Relaxed crystal structures

BaFe12O19 (P63mc), relaxed in r2SCAN:
{"group": "P6_3mc", "cell": {"a": 5.871, "c": 23.159}, "sites": [["Ba", "2b", "1/3", "2/3", 0.0002], ["Fe", "2a", 0, 0, 0.0065], ["Fe", "2a", 0, 0, 0.2511], ["Fe", "2b", "1/3", "2/3", 0.2777], ["Fe", "2b", "1/3", "2/3", 0.4411], ["Fe", "2b", "1/3", "2/3", 0.5606], ["Fe", "2b", "1/3", "2/3", 0.7242], ["Fe", "6c", 0.1685, 0.8315, 0.8592], ["Fe", "6c", 0.1693, 0.8307, 0.143], ["O", "2a", 0, 0, 0.0993], ["O", "2a", 0, 0, 0.401], ["O", "2b", "1/3", "2/3", 0.196], ["O", "2b", "1/3", "2/3", 0.8058], ["O", "6c", 0.1573, 0.8427, 0.6989], ["O", "6c", 0.1576, 0.8424, 0.3025], ["O", "6c", 0.1817, 0.8183, 0.5014], ["O", "6c", 0.4987, 0.5013, 0.1014], ["O", "6c", 0.4989, 0.5011, 0.9005]]}

BaFe12O19 (P63mc), relaxed in HSE06:
{"group": "P6_3mc", "cell": {"a": 5.885, "c": 23.27}, "sites": [["Ba", "2b", "1/3", "2/3", -0.0006], ["Fe", "2a", 0, 0, 0.0105], ["Fe", "2a", 0, 0, 0.2511], ["Fe", "2b", "1/3", "2/3", 0.2779], ["Fe", "2b", "1/3", "2/3", 0.4411], ["Fe", "2b", "1/3", "2/3", 0.5606], ["Fe", "2b", "1/3", "2/3", 0.7241], ["Fe", "6c", 0.1684, 0.8316, 0.859], ["Fe", "6c", 0.1697, 0.8303, 0.1433], ["O", "2a", 0, 0, 0.1004], ["O", "2a", 0, 0, 0.3986], ["O", "2b", "1/3", "2/3", 0.196], ["O", "2b", "1/3", "2/3", 0.8054], ["O", "6c", 0.1568, 0.8432, 0.6988], ["O", "6c", 0.1573, 0.8427, 0.302], ["O", "6c", 0.181, 0.819, 0.5018], ["O", "6c", 0.4977, 0.5023, 0.102], ["O", "6c", 0.4981, 0.5019, 0.9]]}

BaTcO3 (P63mc), relaxed in r2SCAN:
{"group": "P6_3mc", "cell": {"a": 5.793, "c": 28.549}, "sites": [["Ba", "2b", "1/3", "2/3", 0.5], ["Ba", "2a", 0, 0, 0.0822], ["Ba", "2b", "1/3", "2/3", 0.1744], ["Ba", "2b", "1/3", "2/3", 0.7503], ["Ba", "2b", "1/3", "2/3", 0.3355], ["Ba", "2a", 0, 0, 0.4227], ["Tc", "2b", "1/3", "2/3", 0.0516], ["Tc", "2b", "1/3", "2/3", 0.6278], ["Tc", "2a", 0, 0, 0.206], ["Tc", "2a", 0, 0, 0.2959], ["Tc", "2b", "1/3", "2/3", 0.8719], ["Tc", "2b", "1/3", "2/3", 0.9607], ["O", "6c", 0.1779, 0.8221, 0.0054], ["O", "6c", 0.5017, 0.4983, 0.0884], ["O", "6c", 0.8319, 0.1681, 0.1677], ["O", "6c", 0.1557, 0.8443, 0.2511], ["O", "6c", 0.8336, 0.1664, 0.3343], ["O", "6c", 0.5094, 0.4906, 0.4168]]}

BaNiFe10TcO19 (P63mc), relaxed in r2SCAN:
{"group": "P6_3mc", "cell": {"a": 5.882, "c": 23.059}, "sites": [["Ba", "2b", "1/3", "2/3", 0.0012], ["Fe", "2a", 0, 0, 0.0068], ["Ni", "2a", 0, 0, 0.2503], ["Fe", "2b", "1/3", "2/3", 0.278], ["Tc", "2b", "1/3", "2/3", 0.4426], ["Fe", "2b", "1/3", "2/3", 0.5659], ["Fe", "2b", "1/3", "2/3", 0.7236], ["Fe", "6c", 0.1657, 0.8343, 0.8561], ["Fe", "6c", 0.1678, 0.8322, 0.1447], ["O", "2a", 0, 0, 0.0976], ["O", "2a", 0, 0, 0.4016], ["O", "2b", "1/3", "2/3", 0.1958], ["O", "2b", "1/3", "2/3", 0.8061], ["O", "6c", 0.1587, 0.8413, 0.697], ["O", "6c", 0.1588, 0.8412, 0.3037], ["O", "6c", 0.1824, 0.8176, 0.5], ["O", "6c", 0.4969, 0.5031, 0.1007], ["O", "6c", 0.4992, 0.5008, 0.9008]]}

Ba4BiFe5O13 (P63mc), relaxed in r2SCAN:
{"group": "P6_3mc", "cell": {"a": 5.747, "c": 24.279}, "sites": [["Ba", "2b", "1/3", "2/3", 0.5], ["Ba", "2a", 0, 0, 0.1046], ["Bi", "2b", "1/3", "2/3", 0.2202], ["Ba", "2b", "1/3", "2/3", 0.7801], ["Ba", "2a", 0, 0, 0.3683], ["Fe", "2b", "1/3", "2/3", 0.0675], ["Fe", "2b", "1/3", "2/3", 0.6427], ["Fe", "2a", 0, 0, 0.2311], ["Fe", "2b", "1/3", "2/3", 0.345], ["Fe", "2b", "1/3", "2/3", 0.9165], ["O", "2b", "1/3", "2/3", -0.009], ["O", "6c", 0.5107, 0.4893, 0.0871], ["O", "6c", 0.8326, 0.1674, 0.1898], ["O", "6c", 0.1744, 0.8256, 0.2844], ["O", "6c", 0.4951, 0.5049, 0.3883]]}

Ba6ScTaTc4O18 (P63mc), relaxed in r2SCAN:
{"group": "P6_3mc", "cell": {"a": 5.779, "c": 28.305}, "sites": [["Ba", "2a", 0, 0, 0], ["Ba", "2b", "1/3", "2/3", 0.0797], ["Ba", "2b", "1/3", "2/3", 0.6651], ["Ba", "2a", 0, 0, 0.2471], ["Ba", "2b", "1/3", "2/3", 0.3323], ["Ba", "2b", "1/3", "2/3", 0.9211], ["Tc", "2b", "1/3", "2/3", 0.5446], ["Tc", "2a", 0, 0, 0.1243], ["Sc", "2b", "1/3", "2/3", 0.2053], ["Ta", "2b", "1/3", "2/3", 0.7912], ["Tc", "2a", 0, 0, 0.3746], ["Tc", "2b", "1/3", "2/3", 0.4531], ["O", "6c", 0.5112, 0.4888, -0.0017], ["O", "6c", 0.8334, 0.1666, 0.083], ["O", "6c", 0.1623, 0.8377, 0.1651], ["O", "6c", 0.5053, 0.4947, 0.2521], ["O", "6c", 0.8322, 0.1678, 0.3332], ["O", "6c", 0.1652, 0.8348, 0.414]]}

KBa2BiFe4O10 (P63mc), relaxed in r2SCAN:
{"group": "P6_3mc", "cell": {"a": 5.756, "c": 19.991}, "sites": [["K", "2b", "1/3", "2/3", 0.0131], ["Bi", "2b", "1/3", "2/3", 0.6741], ["Ba", "2a", 0, 0, 0.2506], ["Ba", "2b", "1/3", "2/3", 0.352], ["Fe", "2a", 0, 0, 0.0924], ["Fe", "2b", "1/3", "2/3", 0.1789], ["Fe", "2b", "1/3", "2/3", 0.8255], ["Fe", "2a", 0, 0, 0.4121], ["O", "2a", 0, 0, 0.0018], ["O", "6c", 0.1677, 0.8323, 0.1317], ["O", "6c", 0.5066, 0.4934, 0.2474], ["O", "6c", 0.8324, 0.1676, 0.372]]}

RbBa3SrFe4TaO13 (P63mc), relaxed in r2SCAN:
{"group": "P6_3mc", "cell": {"a": 5.728, "c": 24.632}, "sites": [["Rb", "2b", "1/3", "2/3", 0.5019], ["Sr", "2a", 0, 0, 0.121], ["Ba", "2b", "1/3", "2/3", 0.2054], ["Ba", "2b", "1/3", "2/3", 0.7946], ["Ba", "2a", 0, 0, 0.3879], ["Fe", "2b", "1/3", "2/3", 0.0744], ["Fe", "2b", "1/3", "2/3", 0.6487], ["Ta", "2a", 0, 0, 0.251], ["Fe", "2b", "1/3", "2/3", 0.3517], ["Fe", "2b", "1/3", "2/3", 0.9263], ["O", "2b", "1/3", "2/3", 0.0002], ["O", "6c", 0.5023, 0.4977, 0.1058], ["O", "6c", 0.8385, 0.1615, 0.2022], ["O", "6c", 0.1628, 0.8372, 0.2979], ["O", "6c", 0.4975, 0.5025, 0.395]]}

RbBa5Fe5WO16 (P63mc), relaxed in r2SCAN:
{"group": "P6_3mc", "cell": {"a": 5.73, "c": 29.325}, "sites": [["Rb", "2a", 0, 0, 0.0034], ["Ba", "2b", "1/3", "2/3", 0.0958], ["Ba", "2b", "1/3", "2/3", 0.6696], ["Ba", "2a", 0, 0, 0.2455], ["Ba", "2b", "1/3", "2/3", 0.3274], ["Ba", "2b", "1/3", "2/3", 0.9053], ["Fe", "2b", "1/3", "2/3", 0.5618], ["Fe", "2a", 0, 0, 0.1276], ["Fe", "2b", "1/3", "2/3", 0.2032], ["W", "2b", "1/3", "2/3", 0.7896], ["Fe", "2a", 0, 0, 0.3753], ["Fe", "2b", "1/3", "2/3", 0.4373], ["O", "2b", "1/3", "2/3", 0.4991], ["O", "6c", 0.8359, 0.1641, 0.088], ["O", "6c", 0.1675, 0.8325, 0.1701], ["O", "6c", 0.5076, 0.4924, 0.2534], ["O", "6c", 0.8251, 0.1749, 0.3296], ["O", "6c", 0.1643, 0.8357, 0.4107]]}

RbKBa3Fe4WO13 (P63mc), relaxed in r2SCAN:
{"group": "P6_3mc", "cell": {"a": 5.736, "c": 24.521}, "sites": [["Rb", "2b", "1/3", "2/3", 0.5024], ["K", "2a", 0, 0, 0.1108], ["Ba", "2b", "1/3", "2/3", 0.2036], ["Ba", "2b", "1/3", "2/3", 0.7953], ["Ba", "2a", 0, 0, 0.3872], ["Fe", "2b", "1/3", "2/3", 0.0751], ["Fe", "2b", "1/3", "2/3", 0.6431], ["W", "2a", 0, 0, 0.2483], ["Fe", "2b", "1/3", "2/3", 0.3523], ["Fe", "2b", "1/3", "2/3", 0.9266], ["O", "2b", "1/3", "2/3", 0.0005], ["O", "6c", 0.5013, 0.4987, 0.1066], ["O", "6c", 0.8404, 0.1596, 0.2069], ["O", "6c", 0.1589, 0.8411, 0.2976], ["O", "6c", 0.4975, 0.5025, 0.3949]]}

Rb2Ba3Fe4WO13 (P63mc), relaxed in r2SCANh:
{"group": "P6_3mc", "cell": {"a": 5.747, "c": 24.451}, "sites": [["Rb", "2b", "1/3", "2/3", 0.5024], ["Rb", "2a", 0, 0, 0.1041], ["Ba", "2b", "1/3", "2/3", 0.2048], ["Ba", "2b", "1/3", "2/3", 0.7962], ["Ba", "2a", 0, 0, 0.3879], ["Fe", "2b", "1/3", "2/3", 0.0764], ["Fe", "2b", "1/3", "2/3", 0.6443], ["W", "2a", 0, 0, 0.2488], ["Fe", "2b", "1/3", "2/3", 0.3527], ["Fe", "2b", "1/3", "2/3", 0.9271], ["O", "2b", "1/3", "2/3", 0.0015], ["O", "6c", 0.5015, 0.4985, 0.1078], ["O", "6c", 0.8407, 0.1593, 0.208], ["O", "6c", 0.1586, 0.8414, 0.2985], ["O", "6c", 0.4974, 0.5026, 0.3956]]}

Rb2Ba5MgFe4W2O19 (P63mc), relaxed in r2SCANh:
{"group": "P6_3mc", "cell": {"a": 5.747, "c": 33.778}, "sites": [["Rb", "2b", "1/3", "2/3", 0.0018], ["Rb", "2b", "1/3", "2/3", 0.5745], ["Ba", "2a", 0, 0, 0.1457], ["Ba", "2b", "1/3", "2/3", 0.212], ["Ba", "2b", "1/3", "2/3", 0.7817], ["Ba", "2a", 0, 0, 0.3506], ["Ba", "2b", "1/3", "2/3", 0.4174], ["Fe", "2a", 0, 0, 0.0534], ["Fe", "2b", "1/3", "2/3", 0.1033], ["W", "2b", "1/3", "2/3", 0.6787], ["Mg", "2a", 0, 0, 0.2467], ["W", "2b", "1/3", "2/3", 0.3171], ["Fe", "2b", "1/3", "2/3", 0.8917], ["Fe", "2a", 0, 0, 0.4454], ["O", "2a", 0, 0, -0.0011], ["O", "6c", 0.1685, 0.8315, 0.0758], ["O", "6c", 0.5071, 0.4929, 0.1484], ["O", "6c", 0.8244, 0.1756, 0.2138], ["O", "6c", 0.1751, 0.8249, 0.2862], ["O", "6c", 0.4913, 0.5087, 0.352], ["O", "6c", 0.8311, 0.1689, 0.4221]]}

RbKBa5MgFe4W2O19 (P63mc), relaxed in r2SCAN:
{"group": "P6_3mc", "cell": {"a": 5.735, "c": 33.906}, "sites": [["Rb", "2b", "1/3", "2/3", 0.0021], ["K", "2b", "1/3", "2/3", 0.5797], ["Ba", "2a", 0, 0, 0.1453], ["Ba", "2b", "1/3", "2/3", 0.212], ["Ba", "2b", "1/3", "2/3", 0.7819], ["Ba", "2a", 0, 0, 0.3509], ["Ba", "2b", "1/3", "2/3", 0.4176], ["Fe", "2a", 0, 0, 0.053], ["Fe", "2b", "1/3", "2/3", 0.1029], ["W", "2b", "1/3", "2/3", 0.6788], ["Mg", "2a", 0, 0, 0.2469], ["W", "2b", "1/3", "2/3", 0.3172], ["Fe", "2b", "1/3", "2/3", 0.8919], ["Fe", "2a", 0, 0, 0.4456], ["O", "2a", 0, 0, -0.0012], ["O", "6c", 0.1684, 0.8316, 0.0754], ["O", "6c", 0.5067, 0.4933, 0.1481], ["O", "6c", 0.825, 0.175, 0.2137], ["O", "6c", 0.1743, 0.8257, 0.2861], ["O", "6c", 0.4918, 0.5082, 0.352], ["O", "6c", 0.8312, 0.1688, 0.4222]]}

RbKBa5MgFe4W2O19 (P3m1), relaxed in r2SCAN:
{"group": "P3m1", "cell": {"a": 5.767, "c": 17.065}, "sites": [["Rb", "1a", 0, 0, 0.0067], ["K", "1b", "1/3", "2/3", 0.1841], ["Ba", "1c", "2/3", "1/3", 0.2959], ["Ba", "1b", "1/3", "2/3", 0.4274], ["Ba", "1a", 0, 0, 0.574], ["Ba", "1c", "2/3", "1/3", 0.708], ["Ba", "1b", "1/3", "2/3", 0.84], ["Fe", "1c", "2/3", "1/3", 0.1086], ["Fe", "1a", 0, 0, 0.2023], ["W", "1a", 0, 0, 0.3712], ["Mg", "1c", "2/3", "1/3", 0.5027], ["W", "1b", "1/3", "2/3", 0.6405], ["Fe", "1a", 0, 0, 0.7901], ["Fe", "1c", "2/3", "1/3", 0.8954], ["O", "1c", "2/3", "1/3", 0.0008], ["O", "3d", 0.8335, 0.1665, 0.1537], ["O", "3d", 0.152, 0.848, 0.3043], ["O", "3d", 0.8406, 0.1594, 0.4371], ["O", "3d", 0.4919, 0.5081, 0.5794], ["O", "3d", 0.1754, 0.8246, 0.7101], ["O", "3d", 0.8354, 0.1646, 0.8492]]}

RbKBa5MgFe4W2O19 (P63mc), relaxed in r2SCAN:
{"group": "P6_3mc", "cell": {"a": 5.802, "c": 34.342}, "sites": [["Rb", "2b", "1/3", "2/3", 0.003], ["K", "2b", "1/3", "2/3", 0.5908], ["Ba", "2a", 0, 0, 0.1463], ["Ba", "2b", "1/3", "2/3", 0.7106], ["Ba", "2b", "1/3", "2/3", 0.2851], ["Ba", "2a", 0, 0, 0.3518], ["Ba", "2b", "1/3", "2/3", 0.4091], ["Fe", "2a", 0, 0, 0.0537], ["Fe", "2b", "1/3", "2/3", 0.0998], ["W", "2b", "1/3", "2/3", 0.1839], ["Mg", "2a", 0, 0, 0.2487], ["W", "2b", "1/3", "2/3", 0.8157], ["Fe", "2b", "1/3", "2/3", 0.8993], ["Fe", "2a", 0, 0, 0.448], ["O", "2a", 0, 0, 0.0004], ["O", "6c", 0.1666, 0.8334, 0.0761], ["O", "6c", 0.4847, 0.5153, 0.1507], ["O", "6c", 0.1745, 0.8255, 0.2166], ["O", "6c", 0.8263, 0.1737, 0.2867], ["O", "6c", 0.5158, 0.4842, 0.3523], ["O", "6c", 0.8335, 0.1665, 0.4244]]}
